Relaxed structures from a DFT study of cyclo[CH2CH2CH2CH2CH2] adsorbed on Rh(211)

They can include metastable forms and reference structures, such as a clean host or a free molecule. Learned potentials proposed many of the starting structures, and made any amorphous part.

A slab (C5H10Rh72), relaxed in rev-vdW-DF2 with the first 36 atoms held:
87
Lattice="10.4379 0 0 -2.0876 10.227 0 0 0 25" pbc="T T F"
Rh 9.394 0.852 6
Rh 7.307 2.557 6
Rh 5.219 4.261 6
Rh 3.131 5.966 6
Rh 1.044 7.67 6
Rh -1.044 9.375 6
Rh 3.479 0 6.778
Rh 1.392 1.704 6.778
Rh -0.696 3.409 6.778
Rh 7.654 5.114 6.778
Rh 5.567 6.818 6.778
Rh 3.479 8.523 6.778
Rh 5.915 0.852 7.556
Rh 3.827 2.557 7.556
Rh 1.74 4.261 7.556
Rh -0.348 5.966 7.556
Rh 8.002 7.67 7.556
Rh 5.915 9.375 7.556
Rh 0 0 8.334
Rh 8.35 1.704 8.334
Rh 6.263 3.409 8.334
Rh 4.175 5.114 8.334
Rh 2.088 6.818 8.334
Rh 0 8.523 8.334
Rh 2.436 0.852 9.112
Rh 0.348 2.557 9.112
Rh 8.698 4.261 9.112
Rh 6.611 5.966 9.112
Rh 4.523 7.67 9.112
Rh 2.436 9.375 9.112
Rh 6.959 0 9.89
Rh 4.871 1.704 9.89
Rh 2.783 3.409 9.89
Rh 0.696 5.114 9.89
Rh -1.392 6.818 9.89
Rh 6.959 8.523 9.89
Rh 9.382 0.838 10.657
Rh 7.295 2.542 10.658
Rh 5.209 4.247 10.656
Rh 3.121 5.952 10.655
Rh 1.032 7.657 10.654
Rh -1.056 9.362 10.655
Rh 1.371 1.681 11.393
Rh 9.722 3.385 11.395
Rh 7.636 5.088 11.394
Rh 5.547 6.794 11.395
Rh 3.459 8.499 11.399
Rh 1.373 10.202 11.395
Rh 5.915 0.848 12.182
Rh 3.826 2.554 12.176
Rh 1.737 4.259 12.177
Rh -0.349 5.962 12.177
Rh 7.999 7.668 12.175
Rh 5.91 9.374 12.179
Rh 10.434 0.001 13.04
Rh 8.349 1.704 13.04
Rh 6.264 3.406 13.042
Rh 4.175 5.109 13.041
Rh 2.085 6.812 13.024
Rh -0.007 8.52 13.033
Rh 2.423 0.846 13.69
Rh 0.34 2.549 13.695
Rh 8.693 4.252 13.695
Rh 6.605 5.952 13.692
Rh 4.521 7.653 13.699
Rh 2.418 9.365 13.702
Rh 4.83 1.67 14.413
Rh 2.748 3.366 14.414
Rh 0.666 5.076 14.42
Rh 9.011 6.774 14.412
Rh 6.938 8.473 14.412
Rh 4.841 10.183 14.425
H 1.682 8.817 15.748
H 4.136 7.261 15.955
H 1.931 6.459 16.366
H 4.463 9.49 16.435
C 1.656 8.597 16.848
C 3.792 7.473 16.996
C 2.276 7.222 17.093
H 0.599 8.681 17.143
H 4.585 0.373 17.239
C 3.998 8.973 17.322
H 4.382 6.808 17.643
C 2.596 9.556 17.579
H 2.004 6.861 18.099
H 4.697 9.148 18.152
H 2.373 9.54 18.66

A slab (C5H10Rh72), relaxed in rev-vdW-DF2 with the first 36 atoms held:
87
Lattice="10.4379 0 0 -2.0876 10.227 0 0 0 25" pbc="T T F"
Rh 9.394 0.852 6
Rh 7.307 2.557 6
Rh 5.219 4.261 6
Rh 3.131 5.966 6
Rh 1.044 7.67 6
Rh -1.044 9.375 6
Rh 3.479 0 6.778
Rh 1.392 1.704 6.778
Rh -0.696 3.409 6.778
Rh 7.654 5.114 6.778
Rh 5.567 6.818 6.778
Rh 3.479 8.523 6.778
Rh 5.915 0.852 7.556
Rh 3.827 2.557 7.556
Rh 1.74 4.261 7.556
Rh -0.348 5.966 7.556
Rh 8.002 7.67 7.556
Rh 5.915 9.375 7.556
Rh 0 0 8.334
Rh 8.35 1.704 8.334
Rh 6.263 3.409 8.334
Rh 4.175 5.114 8.334
Rh 2.088 6.818 8.334
Rh 0 8.523 8.334
Rh 2.436 0.852 9.112
Rh 0.348 2.557 9.112
Rh 8.698 4.261 9.112
Rh 6.611 5.966 9.112
Rh 4.523 7.67 9.112
Rh 2.436 9.375 9.112
Rh 6.959 0 9.89
Rh 4.871 1.704 9.89
Rh 2.783 3.409 9.89
Rh 0.696 5.114 9.89
Rh -1.392 6.818 9.89
Rh 6.959 8.523 9.89
Rh 9.383 0.838 10.657
Rh 7.297 2.542 10.655
Rh 5.209 4.244 10.654
Rh 3.116 5.953 10.654
Rh 1.031 7.658 10.655
Rh -1.055 9.362 10.657
Rh 1.371 1.68 11.395
Rh 9.724 3.385 11.396
Rh 7.635 5.09 11.396
Rh 5.547 6.793 11.399
Rh 3.46 8.499 11.396
Rh 1.371 10.205 11.396
Rh 5.91 0.852 12.176
Rh 3.821 2.558 12.183
Rh 1.742 4.255 12.183
Rh -0.348 5.961 12.175
Rh 8.001 7.669 12.175
Rh 5.914 9.373 12.174
Rh 0 0 13.045
Rh 8.348 1.703 13.04
Rh 6.263 3.407 13.042
Rh 4.176 5.114 13.011
Rh 2.086 6.818 13.042
Rh -0.002 8.521 13.04
Rh 2.428 0.845 13.692
Rh 0.342 2.548 13.692
Rh 8.686 4.249 13.694
Rh 6.606 5.96 13.7
Rh 4.518 7.665 13.7
Rh 2.426 9.361 13.694
Rh 4.843 1.648 14.411
Rh 0.646 5.075 14.411
Rh 9.014 6.775 14.411
Rh 6.93 8.487 14.413
Rh 4.835 10.187 14.411
Rh 2.755 3.374 14.455
H 3.734 4.588 15.609
H 6.173 5.761 16.2
H 4.4 7.227 16.205
H 5.602 3.503 16.73
C 3.601 4.433 16.736
H 2.297 6.213 16.708
H 2.916 3.598 16.967
C 5.62 5.675 17.16
C 4.419 6.66 17.161
C 5.02 4.261 17.281
C 3.148 5.794 17.27
H 6.348 5.889 17.956
H 4.481 7.41 17.962
H 4.966 3.941 18.336
H 2.833 5.683 18.321

A slab (C5H10Rh72), relaxed in rev-vdW-DF2 with the first 36 atoms held:
87
Lattice="10.4379 0 0 -2.0876 10.227 0 0 0 25" pbc="T T F"
Rh 9.394 0.852 6
Rh 7.307 2.557 6
Rh 5.219 4.261 6
Rh 3.131 5.966 6
Rh 1.044 7.67 6
Rh -1.044 9.375 6
Rh 3.479 0 6.778
Rh 1.392 1.704 6.778
Rh -0.696 3.409 6.778
Rh 7.654 5.114 6.778
Rh 5.567 6.818 6.778
Rh 3.479 8.523 6.778
Rh 5.915 0.852 7.556
Rh 3.827 2.557 7.556
Rh 1.74 4.261 7.556
Rh -0.348 5.966 7.556
Rh 8.002 7.67 7.556
Rh 5.915 9.375 7.556
Rh 0 0 8.334
Rh 8.35 1.704 8.334
Rh 6.263 3.409 8.334
Rh 4.175 5.114 8.334
Rh 2.088 6.818 8.334
Rh 0 8.523 8.334
Rh 2.436 0.852 9.112
Rh 0.348 2.557 9.112
Rh 8.698 4.261 9.112
Rh 6.611 5.966 9.112
Rh 4.523 7.67 9.112
Rh 2.436 9.375 9.112
Rh 6.959 0 9.89
Rh 4.871 1.704 9.89
Rh 2.783 3.409 9.89
Rh 0.696 5.114 9.89
Rh -1.392 6.818 9.89
Rh 6.959 8.523 9.89
Rh 9.383 0.839 10.657
Rh 7.297 2.543 10.656
Rh 5.209 4.247 10.654
Rh 3.119 5.952 10.653
Rh 1.031 7.657 10.654
Rh -1.056 9.361 10.657
Rh 1.371 1.68 11.395
Rh 9.723 3.385 11.396
Rh 7.635 5.09 11.395
Rh 5.546 6.795 11.4
Rh 3.46 8.498 11.395
Rh 1.371 10.204 11.393
Rh 5.912 0.85 12.174
Rh 3.824 2.554 12.177
Rh 1.739 4.255 12.182
Rh -0.349 5.962 12.179
Rh 7.999 7.667 12.178
Rh 5.914 9.372 12.176
Rh 8.349 1.703 13.042
Rh 6.261 3.406 13.041
Rh 4.172 5.111 13.018
Rh 2.082 6.818 13.03
Rh -0.003 8.521 13.041
Rh 8.348 10.226 13.043
Rh 2.428 0.842 13.693
Rh 0.34 2.548 13.694
Rh 8.69 4.251 13.695
Rh 6.602 5.953 13.7
Rh 4.511 7.662 13.706
Rh 2.424 9.367 13.69
Rh 4.839 1.654 14.41
Rh 2.758 3.372 14.423
Rh 0.66 5.076 14.419
Rh 9.011 6.774 14.416
Rh 6.928 8.481 14.415
Rh 4.836 10.192 14.411
H 3.891 7.259 15.799
H 5.656 5.197 15.985
H 3.64 4.081 16.186
H 2.066 5.85 16.483
C 3.81 7.125 16.911
C 5.294 5.243 17.035
C 3.854 4.691 17.111
H 6.003 7.334 17.055
C 2.914 5.917 17.196
H 3.422 8.075 17.306
C 5.179 6.716 17.454
H 6.01 4.667 17.638
H 3.709 3.999 17.952
H 2.475 5.998 18.204
H 5.191 6.811 18.554

A slab (C5H10Rh72), relaxed in rev-vdW-DF2 with the first 36 atoms held:
87
Lattice="10.4379 0 0 -2.0876 10.227 0 0 0 25" pbc="T T F"
Rh 9.394 0.852 6
Rh 7.307 2.557 6
Rh 5.219 4.261 6
Rh 3.131 5.966 6
Rh 1.044 7.67 6
Rh -1.044 9.375 6
Rh 3.479 0 6.778
Rh 1.392 1.704 6.778
Rh -0.696 3.409 6.778
Rh 7.654 5.114 6.778
Rh 5.567 6.818 6.778
Rh 3.479 8.523 6.778
Rh 5.915 0.852 7.556
Rh 3.827 2.557 7.556
Rh 1.74 4.261 7.556
Rh -0.348 5.966 7.556
Rh 8.002 7.67 7.556
Rh 5.915 9.375 7.556
Rh 0 0 8.334
Rh 8.35 1.704 8.334
Rh 6.263 3.409 8.334
Rh 4.175 5.114 8.334
Rh 2.088 6.818 8.334
Rh 0 8.523 8.334
Rh 2.436 0.852 9.112
Rh 0.348 2.557 9.112
Rh 8.698 4.261 9.112
Rh 6.611 5.966 9.112
Rh 4.523 7.67 9.112
Rh 2.436 9.375 9.112
Rh 6.959 0 9.89
Rh 4.871 1.704 9.89
Rh 2.783 3.409 9.89
Rh 0.696 5.114 9.89
Rh -1.392 6.818 9.89
Rh 6.959 8.523 9.89
Rh 9.384 0.837 10.655
Rh 7.296 2.541 10.653
Rh 5.207 4.249 10.654
Rh 3.12 5.954 10.656
Rh 1.033 7.657 10.657
Rh -1.055 9.36 10.657
Rh 1.373 1.679 11.393
Rh 9.722 3.385 11.395
Rh 7.636 5.088 11.4
Rh 5.548 6.795 11.396
Rh 3.459 8.499 11.396
Rh 1.372 10.202 11.395
Rh 5.909 0.85 12.182
Rh 3.826 2.553 12.177
Rh 1.738 4.258 12.174
Rh -0.351 5.964 12.176
Rh 8 7.666 12.178
Rh 5.912 9.373 12.179
Rh 8.351 1.698 13.031
Rh 6.261 3.405 13.016
Rh 4.172 5.112 13.041
Rh 2.087 6.817 13.042
Rh -0.001 8.52 13.043
Rh 8.35 10.223 13.041
Rh 2.427 0.843 13.693
Rh 0.342 2.544 13.69
Rh 8.693 4.248 13.706
Rh 6.599 5.955 13.701
Rh 4.515 7.66 13.695
Rh 2.428 9.366 13.695
Rh 4.84 1.673 14.424
Rh 2.74 3.368 14.41
Rh 0.669 5.072 14.411
Rh 9.013 6.78 14.416
Rh 6.922 8.48 14.416
Rh 4.841 10.184 14.418
H 8.422 3.562 15.803
H 6.061 4.94 15.959
H 5.372 2.749 16.151
H 7.379 1.517 16.54
C 8.301 3.482 16.916
C 6.176 4.597 17.012
H 8.1 5.678 17.014
C 5.9 3.079 17.092
C 7.277 2.386 17.221
H 9.304 3.285 17.32
C 7.643 4.763 17.431
H 5.475 5.195 17.611
H 5.221 2.812 17.914
H 7.422 2.007 18.246
H 7.732 4.815 18.53

A slab (C5H10Rh72), relaxed in rev-vdW-DF2 with the first 36 atoms held:
87
Lattice="10.4379 0 0 -2.0876 10.227 0 0 0 25" pbc="T T F"
Rh 9.394 0.852 6
Rh 7.307 2.557 6
Rh 5.219 4.261 6
Rh 3.131 5.966 6
Rh 1.044 7.67 6
Rh -1.044 9.375 6
Rh 3.479 0 6.778
Rh 1.392 1.704 6.778
Rh -0.696 3.409 6.778
Rh 7.654 5.114 6.778
Rh 5.567 6.818 6.778
Rh 3.479 8.523 6.778
Rh 5.915 0.852 7.556
Rh 3.827 2.557 7.556
Rh 1.74 4.261 7.556
Rh -0.348 5.966 7.556
Rh 8.002 7.67 7.556
Rh 5.915 9.375 7.556
Rh 0 0 8.334
Rh 8.35 1.704 8.334
Rh 6.263 3.409 8.334
Rh 4.175 5.114 8.334
Rh 2.088 6.818 8.334
Rh 0 8.523 8.334
Rh 2.436 0.852 9.112
Rh 0.348 2.557 9.112
Rh 8.698 4.261 9.112
Rh 6.611 5.966 9.112
Rh 4.523 7.67 9.112
Rh 2.436 9.375 9.112
Rh 6.959 0 9.89
Rh 4.871 1.704 9.89
Rh 2.783 3.409 9.89
Rh 0.696 5.114 9.89
Rh -1.392 6.818 9.89
Rh 6.959 8.523 9.89
Rh 9.383 0.838 10.657
Rh 7.295 2.543 10.657
Rh 5.208 4.248 10.656
Rh 3.12 5.952 10.657
Rh 1.033 7.657 10.656
Rh -1.055 9.361 10.657
Rh 1.373 1.681 11.393
Rh 9.723 3.386 11.393
Rh 7.635 5.089 11.392
Rh 5.545 6.796 11.397
Rh 3.462 8.497 11.397
Rh 1.371 10.203 11.392
Rh 5.916 0.846 12.181
Rh 3.827 2.553 12.176
Rh 1.738 4.259 12.176
Rh -0.352 5.965 12.176
Rh 7.996 7.67 12.181
Rh 5.914 9.374 12.185
Rh 0.001 0.003 13.037
Rh 8.353 1.706 13.037
Rh 6.263 3.405 13.043
Rh 4.173 5.106 13.037
Rh 2.08 6.815 13.038
Rh -0.004 8.522 13.042
Rh 2.426 0.843 13.693
Rh 0.341 2.548 13.693
Rh 8.691 4.25 13.693
Rh 6.607 5.948 13.69
Rh 4.509 7.653 13.7
Rh 2.418 9.368 13.69
Rh 4.826 1.664 14.413
Rh 2.747 3.366 14.413
Rh 0.661 5.069 14.413
Rh 9.016 6.766 14.413
Rh 6.937 8.474 14.417
Rh 4.827 10.196 14.418
H 4.025 7.069 15.79
H 6.61 8.389 16.469
H 4.789 9.832 16.465
H 6.01 6.107 16.88
C 3.992 7.003 16.91
H 2.688 8.786 16.94
H 3.317 6.164 17.136
C 6.004 8.255 17.412
C 4.802 9.226 17.417
C 5.412 6.833 17.452
C 3.54 8.347 17.482
H 6.72 8.449 18.223
H 4.854 9.977 18.217
H 5.367 6.477 18.495
H 3.232 8.214 18.533
